Relaxed crystal structures

CaSnO3 (Pm-3m), no spin, relaxed in r2SCAN:
{"group": "Pm-3m", "cell": {"a": 4.016}, "sites": [["Ca", "1b", 0.5, 0.5, 0.5], ["Sn", "1a", 0, 0, 0], ["O", "3d", 0.5, 0, 0]]}

BaSr2Sn3O9 (C2), relaxed in r2SCAN:
{"group": "C2", "cell": {"a": 9.977, "b": 5.797, "c": 14.085, "beta": 90.25}, "sites": [["Ba", "4c", 0.1666, 0, 0.3327], ["Sr", "2a", 0, 0.4977, 0], ["Sr", "2b", 0, 0.507, 0.5], ["Sr", "4c", 0.1667, 0.0083, 0.8352], ["Sn", "4c", 0.0005, 0.5016, 0.7523], ["Sn", "4c", 0.1664, 0.0019, 0.0819], ["Sn", "4c", 0.1666, 0.001, 0.584], ["O", "2a", 0, 0.9335, 0], ["O", "2b", 0, 0.0619, 0.5], ["O", "4c", 0.0564, 0.2431, 0.1557], ["O", "4c", 0.0667, 0.7466, 0.6574], ["O", "4c", 0.1, 0.2469, 0.6782], ["O", "4c", 0.1084, 0.7375, 0.1706], ["O", "4c", 0.166, 0.459, 0.3324], ["O", "4c", 0.1659, 0.5691, 0.8362], ["O", "4c", 0.2209, 0.2615, 0.9903], ["O", "4c", 0.2283, 0.7409, 0.4939]]}

Ba3SrSn4O12 (Pmmm), relaxed in r2SCAN:
{"group": "Pmmm", "cell": {"a": 4.116, "b": 5.824, "c": 11.639}, "sites": [["Ba", "1a", 0, 0, 0], ["Ba", "2r", 0, 0.5, 0.2519], ["Sr", "1c", 0, 0, 0.5], ["Sn", "1f", 0.5, 0.5, 0], ["Sn", "1h", 0.5, 0.5, 0.5], ["Sn", "2s", 0.5, 0, 0.2521], ["O", "1e", 0, 0.5, 0], ["O", "1g", 0, 0.5, 0.5], ["O", "2q", 0, 0, 0.2553], ["O", "4v", 0.5, 0.2458, 0.378], ["O", "4v", 0.5, 0.2497, 0.1258]]}
